Relaxed surfaces of SrO2Na2 (P-3m1)

Miller indices refer to the conventional cell with roughly a = 3.8 Å, c = 6.0 Å. A slab's termination, or an adsorbate's site, needn't be the most stable one. Unless it was free, the lattice is the bulk crystal's, which may come from another functional.

A (0001) slab (6 Na, 6 O and 3 Sr atoms), relaxed in r2SCAN+rVV10:
15
Lattice="3.7399 0 0 -1.8699 3.2388 0 0 0 32.2455" pbc="T T F"
Na 0 2.159 7.682
O 1.87 1.08 8.557
Sr 0 0 9.987
O 0 2.159 11.424
Na 1.87 1.08 12.269
Na 0 2.159 13.836
O 1.87 1.08 14.686
Sr 0 0 16.123
O 0 2.159 17.56
Na 1.87 1.08 18.409
Na 0 2.159 19.977
O 1.87 1.08 20.822
Sr 0 0 22.259
O 0 2.159 23.689
Na 1.87 1.08 24.564

A (0001) slab (8 Na, 8 O and 4 Sr atoms), relaxed in r2SCAN+rVV10 with the first 6 atoms held:
20
Lattice="3.7399 0 0 -1.8699 3.2388 0 0 0 38.3841" pbc="T T F"
Sr 0 0 16.123
O 0 2.159 17.559
Na 1.87 1.08 18.407
Na 0 2.159 19.977
O 1.87 1.08 20.825
Sr 0 0 22.261
Na 0 2.159 7.682
O 1.87 1.08 8.557
Sr 0 0 9.987
O 0 2.159 11.424
Na 1.87 1.08 12.269
Na 0 2.159 13.836
O 1.87 1.08 14.686
O 0 2.159 23.698
Na 1.87 1.08 24.548
Na 0 2.159 26.115
O 1.87 1.08 26.96
Sr 0 0 28.397
O 0 2.159 29.827
Na 1.87 1.08 30.702
